Relaxed crystal structures

LaHf4N6 (Cmcm), relaxed in r2SCAN:
{"group": "Cmcm", "cell": {"a": 3.218, "b": 10.665, "c": 16.536}, "sites": [["La", "4c", 0, 0.1507, 0.25], ["Hf", "8f", 0, 0.1047, 0.6349], ["Hf", "8f", 0, 0.3694, 0.5464], ["N", "4a", 0, 0, 0], ["N", "4c", 0, 0.8251, 0.25], ["N", "8f", 0, 0.2699, 0.0813], ["N", "8f", 0, 0.4683, 0.653]]}

Hf3BN2 (Immm), relaxed in r2SCAN:
{"group": "Immm", "cell": {"a": 3.274, "b": 4.604, "c": 9.823}, "sites": [["Hf", "2a", 0, 0, 0], ["Hf", "4i", 0, 0, 0.3318], ["B", "2d", 0.5, 0, 0.5], ["N", "4j", 0.5, 0, 0.1652]]}

HfZrN2 (R-3m), relaxed in r2SCAN:
{"group": "R-3m", "cell": {"a": 3.216, "c": 15.854}, "sites": [["Hf", "3a", 0, 0, 0], ["Zr", "3b", 0, 0, 0.5], ["N", "6c", 0, 0, 0.2538]]}

Er3HfN4 (Cmmm), relaxed in r2SCAN:
{"group": "Cmmm", "cell": {"a": 6.703, "b": 9.445, "c": 3.337}, "sites": [["Er", "2a", 0, 0, 0], ["Er", "4f", 0.25, 0.25, 0.5], ["Hf", "2b", 0.5, 0, 0], ["N", "4h", 0.2639, 0, 0.5], ["N", "4i", 0, 0.2585, 0]]}

ErHf3N4 (Pm-3m), relaxed in r2SCAN:
{"group": "Pm-3m", "cell": {"a": 4.587}, "sites": [["Er", "1a", 0, 0, 0], ["Hf", "3c", 0, 0.5, 0.5], ["N", "1b", 0.5, 0.5, 0.5], ["N", "3d", 0.5, 0, 0]]}

Hf4N3 (R3m), relaxed in r2SCAN:
{"group": "R3m", "cell": {"a": 3.183, "c": 31.679}, "sites": [["Hf", "3a", 0, 0, 0], ["Hf", "3a", 0, 0, 0.165], ["Hf", "3a", 0, 0, 0.4155], ["Hf", "3a", 0, 0, 0.5843], ["N", "3a", 0, 0, 0.2896], ["N", "3a", 0, 0, 0.7887], ["N", "3a", 0, 0, 0.8764]]}

Hf4N3 (R-3m), relaxed in r2SCAN:
{"group": "R-3m", "cell": {"a": 3.212, "c": 31.095}, "sites": [["Hf", "6c", 0, 0, 0.1257], ["Hf", "6c", 0, 0, 0.2902], ["N", "3a", 0, 0, 0], ["N", "6c", 0, 0, 0.4163]]}

Sc2Hf2N3 (C2/m), relaxed in r2SCAN:
{"group": "C2/m", "cell": {"a": 10.658, "b": 3.199, "c": 5.526, "beta": 100.64}, "sites": [["Sc", "4i", 0.1354, 0, 0.3691], ["Hf", "4i", 0.3754, 0, 0.1148], ["N", "2a", 0, 0, 0], ["N", "4i", 0.2479, 0, 0.7549]]}

Hf2N (Pnnm), relaxed in r2SCAN:
{"group": "Pnnm", "cell": {"a": 5.185, "b": 5.489, "c": 3.229}, "sites": [["Hf", "4g", 0.2689, 0.3227, 0], ["N", "2a", 0, 0, 0]]}
